Relaxed point defects in Hf2AlSi2 (P4/mbm)

Each is one defect in a periodic cell, named by the atoms that it adds and removes. Nearby atoms may have rearranged, and its site needn't be the most stable one. Unless it was free, the lattice is the bulk crystal's, which may come from another functional.

One Hf vacancy (Al12Hf23Si24), relaxed in r2SCAN:
59
Lattice="6.6083 6.6083 0 -6.6083 6.6083 0 0 0 11.4109" pbc="T T T"
Si -2.475 5.748 0
Si 4.109 5.752 0.021
Si -4.165 7.438 0
Si 2.448 7.413 0.021
Si 0.914 4.218 0.081
Hf 1.135 2.167 1.902
Hf -1.137 4.439 1.902
Hf -4.472 5.44 1.902
Hf 4.423 7.728 1.902
Hf -2.153 7.76 1.902
Hf 1.149 8.786 1.902
Hf -1.127 11.061 1.902
Si 0.914 4.218 3.723
Si -0.83 2.474 3.806
Si -2.475 5.748 3.804
Si 4.109 5.752 3.783
Al -0.025 6.612 3.814
Si -4.165 7.438 3.804
Si 2.448 7.413 3.783
Si -0.841 9.071 3.817
Al -3.3 9.888 3.814
Si 0.842 10.754 3.828
Al 6.589 6.606 3.854
Al 3.302 9.893 3.854
Hf 1.136 2.174 5.692
Hf -1.13 4.44 5.692
Hf -4.448 5.465 5.725
Hf 2.158 5.462 5.743
Hf -2.165 7.747 5.694
Hf 4.444 7.748 5.7
Hf 1.142 8.755 5.702
Hf -1.158 11.055 5.702
Si -0.851 2.453 7.607
Al -3.304 3.307 7.607
Al 3.3 3.304 7.607
Si 0.834 4.138 7.607
Si -2.449 5.759 7.607
Si 4.157 5.769 7.607
Al -6.605 6.609 7.607
Al 0 6.604 7.607
Si -4.154 7.463 7.607
Si 2.464 7.461 7.607
Si -0.851 9.062 7.607
Si 0.833 10.745 7.607
Hf 1.136 2.174 9.522
Hf -1.13 4.44 9.522
Hf -4.448 5.465 9.49
Hf 2.158 5.462 9.471
Hf -2.165 7.747 9.52
Hf 4.444 7.748 9.515
Hf 1.142 8.755 9.513
Hf -1.158 11.055 9.513
Si -0.83 2.474 11.408
Al -0.025 6.612 11.401
Al 6.589 6.606 11.361
Si -0.841 9.071 11.398
Al -3.3 9.888 11.401
Al 3.302 9.893 11.361
Si 0.842 10.754 11.386

One Al vacancy (Al11Hf24Si24), relaxed in r2SCAN:
59
Lattice="6.6083 6.6083 0 -6.6083 6.6083 0 0 0 11.4109" pbc="T T T"
Si -0.783 2.353 0
Al -3.304 3.304 0
Al 3.304 3.304 0
Si 0.833 4.142 0
Si -2.466 5.775 0
Si 4.256 5.825 0
Al 0 6.608 0
Si -4.256 7.391 0
Si 2.466 7.441 0
Si -0.833 9.074 0
Si 0.783 10.864 0
Hf 1.162 2.172 1.92
Hf -1.15 4.425 1.882
Hf -4.436 5.447 1.92
Hf 2.184 5.459 1.882
Hf -2.184 7.758 1.882
Hf 4.436 7.77 1.92
Hf 1.15 8.792 1.882
Hf -1.162 11.045 1.92
Al 0 6.608 3.738
Al 0 0 3.764
Si -0.844 2.473 3.818
Al -3.304 3.304 3.826
Al 3.304 3.304 3.826
Si 0.849 4.159 3.795
Si -2.45 5.76 3.795
Si 4.135 5.764 3.818
Si -4.135 7.452 3.818
Si 2.45 7.457 3.795
Si -0.849 9.058 3.795
Si 0.844 10.744 3.818
Hf 1.144 2.166 5.705
Hf -1.125 4.467 5.705
Hf -4.443 5.465 5.705
Hf 2.142 5.484 5.705
Hf -2.142 7.733 5.705
Hf 4.443 7.752 5.705
Hf 1.125 8.75 5.705
Hf -1.144 11.051 5.705
Al 0 0 7.647
Si -0.844 2.473 7.593
Al -3.304 3.304 7.585
Al 3.304 3.304 7.585
Si 0.849 4.159 7.616
Si -2.45 5.76 7.616
Si 4.135 5.764 7.593
Si -4.135 7.452 7.593
Si 2.45 7.457 7.616
Si -0.849 9.058 7.616
Si 0.844 10.744 7.593
Al 0 6.608 7.673
Hf 1.162 2.172 9.491
Hf -1.15 4.425 9.529
Hf -4.436 5.447 9.491
Hf 2.184 5.459 9.529
Hf -2.184 7.758 9.529
Hf 4.436 7.77 9.491
Hf 1.15 8.792 9.529
Hf -1.162 11.045 9.491

One Si vacancy (Al12Hf24Si23), relaxed in r2SCAN:
59
Lattice="6.6083 6.6083 0 -6.6083 6.6083 0 0 0 11.4109" pbc="T T T"
Al -0.006 0.019 0
Si -0.73 2.574 0
Al -3.285 3.299 0
Al 3.263 3.31 0
Si -2.465 5.746 0
Si 4.142 5.768 0
Al 0.006 6.567 0
Si -4.167 7.447 0
Si 2.463 7.446 0
Si -0.868 9.045 0
Si 0.831 10.743 0
Hf 2.109 5.414 1.837
Hf 1.204 2.235 1.886
Hf -1.07 4.509 1.886
Hf -4.468 5.445 1.901
Hf -2.184 7.728 1.905
Hf 4.471 7.775 1.878
Hf 1.124 8.753 1.9
Hf -1.16 11.037 1.9
Si -0.823 2.481 3.796
Si 0.857 4.162 3.808
Si -2.469 5.746 3.796
Si 4.144 5.774 3.779
Al -0.002 6.616 3.817
Al 6.601 6.606 3.791
Si -4.166 7.444 3.796
Si 2.47 7.448 3.779
Si -0.86 9.052 3.813
Al -3.296 9.91 3.817
Al 3.302 9.906 3.791
Si 0.828 10.74 3.809
Hf 1.171 2.187 5.705
Hf -1.117 4.475 5.705
Hf -4.461 5.451 5.705
Hf 2.174 5.478 5.705
Hf -2.193 7.719 5.705
Hf 4.452 7.756 5.705
Hf 1.132 8.737 5.705
Hf -1.175 11.045 5.705
Si -0.823 2.481 7.615
Si 0.857 4.162 7.603
Si -2.469 5.746 7.615
Si 4.144 5.774 7.632
Al -0.002 6.616 7.594
Al 6.601 6.606 7.619
Si -4.166 7.444 7.615
Si 2.47 7.448 7.632
Si -0.86 9.052 7.598
Al -3.296 9.91 7.594
Al 3.302 9.906 7.619
Si 0.828 10.74 7.602
Hf 1.204 2.235 9.524
Hf -1.07 4.509 9.524
Hf -4.468 5.445 9.51
Hf -2.184 7.728 9.506
Hf 4.471 7.775 9.533
Hf 1.124 8.753 9.511
Hf -1.16 11.037 9.511
Hf 2.109 5.414 9.574
